Relaxed structures from a DFT study of the aqueous cleavage of the Ge-N bond of Ge(OH)3-NH2 (a cluster model of the oxidised surface of a nitride of Ge) by F⁻; 3 further explicit waters

They can include metastable forms and fragments. Learned potentials proposed many of the starting structures.

The reactants' complex (1 F, 1 Ge, 11 H, 1 N and 6 O atoms, charge -1, singlet), relaxed in B3LYP-D4 in a continuum of water:
20
pbc="F F F"
O -1.235 1.071 -1.245
Ge 0.308 0.354 -1.724
O 1.69 0.881 -0.736
O 0.543 1.101 -3.334
N 0.212 -1.483 -1.672
F -2.08 0.322 1.052
O 1.45 -0.087 1.797
O -0.582 -1.857 1.049
O -0.51 1.731 2.538
H -1.564 0.763 -0.343
H 1.646 0.522 0.192
H 1.325 0.752 -3.791
H -0.489 -1.857 -2.315
H 1.11 -1.924 -1.887
H 0.854 0.606 2.169
H 0.825 -0.826 1.6
H -1.208 -1.088 1.096
H -0.306 -1.86 0.099
H -1.174 1.206 2.002
H -0.816 1.671 3.455

The products' complex (1 F, 1 Ge, 11 H, 1 N and 6 O atoms, charge -1, singlet), relaxed in B3LYP-D4 in a continuum of water:
20
pbc="F F F"
O -1.267 -1.604 -1.665
Ge -0.203 -1.491 -0.203
O -0.75 -0.592 1.287
O 1.329 -2.457 -0.091
N 2.252 1.279 0.924
F -1.135 -3.02 0.495
O -1.745 1.982 0.904
O 0.64 -0.022 -0.92
O -0.889 1.982 -1.789
H -1.56 1.609 -2.378
H -1.276 -1.185 1.845
H 1.129 -3.326 0.29
H 2.115 2.291 0.879
H 1.999 0.994 1.873
H -1.416 1.075 1.096
H -1.53 2.096 -0.047
H 1.241 0.424 -0.254
H -1.871 -2.355 -1.557
H -0.32 1.203 -1.518
H 3.257 1.116 0.829

An intermediate (1 F, 1 Ge, 11 H, 1 N and 6 O atoms, charge -1, singlet), relaxed in B3LYP-D4 in a continuum of water:
20
pbc="F F F"
O -0.31 0.134 -2.167
Ge 0.74 -0.644 -0.888
O 0.058 -1.311 0.56
O 2.537 -0.495 -1.115
N 0.862 1.291 -0.086
F 0.748 -2.237 -1.905
O -2.522 1.321 -0.905
O 1.386 -0.691 2.754
O -2.015 -0.027 1.486
H -0.554 -0.534 -2.827
H -1.221 -0.55 1.126
H 2.864 -1.286 -1.571
H -0.07 1.635 0.162
H 1.424 1.286 0.769
H -2.423 0.873 -0.033
H -1.792 0.934 -1.436
H 0.815 -0.056 3.211
H 0.884 -0.921 1.91
H -2.691 -0.692 1.683
H 1.28 1.969 -0.729

An intermediate (1 F, 1 Ge, 11 H, 1 N and 6 O atoms, charge -1, singlet), relaxed in B3LYP-D4 in a continuum of water:
20
pbc="F F F"
O 1.029 1.488 -0.501
Ge -0.019 0.963 0.884
O -0.05 2.067 2.323
O -1.542 1.726 0.109
N -0.794 -0.724 0.878
F 1.582 0.133 1.642
O -0.045 -1.742 -1.556
O 2.497 -1.718 -0.183
O -1.813 0.432 -2.356
H -1.748 0.926 -1.504
H 0.707 1.864 2.894
H -1.417 2.672 -0.057
H -0.434 -1.323 1.621
H 2.226 -1.081 0.512
H -0.418 -2.625 -1.697
H -1.215 -0.331 -2.225
H 1.7 -1.795 -0.746
H 1.94 1.196 -0.347
H -0.374 -1.452 -0.648
H -1.812 -0.678 0.955

An intermediate (1 F, 1 Ge, 11 H, 1 N and 6 O atoms, charge -1, singlet), relaxed in B3LYP-D4 in a continuum of water:
20
pbc="F F F"
O -1.961 -1.789 0.681
Ge -1.275 -0.17 1.114
O -1.285 1.145 -0.081
O -0.549 0.106 2.749
N 0.535 -0.919 0.56
F -2.95 0.368 1.761
O 2.422 1.381 0.271
O 0.735 1.294 -1.689
O 0.477 -1.178 -2.42
H -2.91 -1.803 0.883
H -0.48 1.198 -0.713
H -1.225 0.458 3.349
H 1.282 -0.21 0.643
H 0.788 -1.721 1.142
H 3.294 1.117 -0.057
H 1.826 1.42 -0.554
H 0.648 2.025 -2.317
H 0.521 -1.227 -0.426
H -0.451 -1.316 -2.659
H 0.558 -0.179 -2.237

A reactant or product on its own (1 Ge, 5 H, 1 N and 3 O atoms, singlet), relaxed in B3LYP-D4 in a continuum of water:
10
pbc="F F F"
N 1.424 -0.916 0.317
Ge -0.066 0.058 -0.017
O 0.23 1.814 -0.179
O -1.159 -0.282 1.355
O -0.819 -0.383 -1.578
H 1.826 -0.744 1.24
H 2.152 -0.806 -0.391
H -0.555 2.298 -0.485
H -1.952 0.279 1.347
H -1.082 -1.317 -1.61
